Relaxed surfaces of GaV4O10 (C2/m)

Miller indices refer to the conventional cell with roughly a = 11.7 Å, b = 3.6 Å, c = 8.9 Å, beta = 99.4°. A slab's termination, or an adsorbate's site, needn't be the most stable one. Unless it was free, the lattice is the bulk crystal's, which may come from another functional.

A (001) slab (4 Ga, 40 O and 16 V atoms), relaxed in r2SCAN with the first 28 atoms held:
60
Lattice="3.6397 0 0 0 11.4671 0 0 0 31.2882" pbc="T T F"
O 0 2.391 12.504
O 1.82 5.206 12.53
O 1.82 8.125 12.504
O 0 10.94 12.53
V 0 2.63 14.077
V 1.82 4.985 14.118
V 1.82 8.363 14.077
V 0 10.718 14.118
O 0 4.584 14.398
O 1.82 10.318 14.398
O 1.82 2.975 14.49
O 0 8.709 14.49
O 0 0.93 14.727
O 1.82 6.663 14.727
O 1.82 4.804 16.561
O 0 10.537 16.561
O 0 2.758 16.799
O 1.82 8.492 16.799
O 1.82 1.149 16.89
O 0 6.883 16.89
V 0 0.749 17.17
V 1.82 3.104 17.211
V 1.82 6.482 17.17
V 0 8.838 17.211
O 0 0.527 18.758
O 1.82 3.342 18.784
O 1.82 6.261 18.758
O 0 9.076 18.784
O 0 0.837 7.259
O 1.82 6.571 7.259
O 1.82 2.923 7.502
O 0 4.501 7.515
O 0 8.656 7.502
O 1.82 10.234 7.516
V 0 2.512 7.896
V 1.82 4.897 7.906
V 1.82 8.245 7.897
V 0 10.631 7.907
O 0 2.308 9.471
O 1.82 5.107 9.491
O 1.82 8.04 9.472
O 0 10.841 9.492
Ga 1.82 0.704 11.033
Ga 0 6.438 11.033
Ga 0 5.029 20.255
Ga 1.82 10.764 20.255
O 0 0.626 21.796
O 1.82 3.427 21.816
O 1.82 6.36 21.797
O 0 9.159 21.817
V 0 0.836 23.382
V 1.82 3.222 23.392
V 1.82 6.57 23.382
V 0 8.955 23.392
O 1.82 1.233 23.772
O 0 2.811 23.786
O 0 6.967 23.773
O 1.82 8.545 23.787
O 1.82 4.896 24.03
O 0 10.63 24.029

A (001) slab (4 Ga, 40 O and 16 V atoms), relaxed in r2SCAN with the first 30 atoms held:
60
Lattice="3.6397 0 0 0 11.4671 0 0 0 33.1225" pbc="T T F"
O 1.82 4.804 12.838
O 0 10.537 12.838
O 0 2.758 13.075
O 1.82 8.492 13.075
O 1.82 1.149 13.167
O 0 6.883 13.167
V 0 0.749 13.446
V 1.82 6.482 13.446
V 1.82 3.104 13.487
V 0 8.838 13.487
O 0 0.527 15.034
O 1.82 6.261 15.034
O 1.82 3.342 15.06
O 0 9.076 15.06
Ga 0 4.951 16.561
Ga 1.82 10.685 16.561
O 0 0.826 18.062
O 1.82 3.641 18.088
O 1.82 6.56 18.062
O 0 9.375 18.088
V 0 1.064 19.635
V 1.82 6.798 19.635
V 1.82 3.42 19.676
V 0 9.153 19.676
O 1.82 1.41 20.047
O 0 3.019 19.956
O 0 7.144 20.047
O 1.82 8.753 19.956
O 1.82 5.098 20.285
O 0 10.832 20.285
Ga 0 6.131 7.736
O 0 2.501 8.779
O 1.82 5.214 8.839
O 1.82 8.015 8.791
O 0 10.853 8.764
V 0 2.604 10.341
V 0 10.692 10.319
V 1.82 8.323 10.36
V 1.82 4.957 10.49
O 1.82 10.284 10.629
O 0 4.557 10.715
O 0 8.717 10.742
O 1.82 2.966 10.78
O 0 0.919 10.959
O 1.82 6.672 11.049
O 0 8.964 22.074
O 1.82 3.249 22.164
O 0 1.202 22.343
O 1.82 6.918 22.381
O 1.82 11.078 22.408
O 0 5.351 22.493
V 0 10.679 22.632
V 1.82 1.565 22.782
V 1.82 4.943 22.804
V 0 7.313 22.763
O 1.82 1.667 24.343
O 0 7.621 24.332
O 0 10.422 24.283
O 1.82 4.782 24.359
Ga 1.82 9.505 25.386
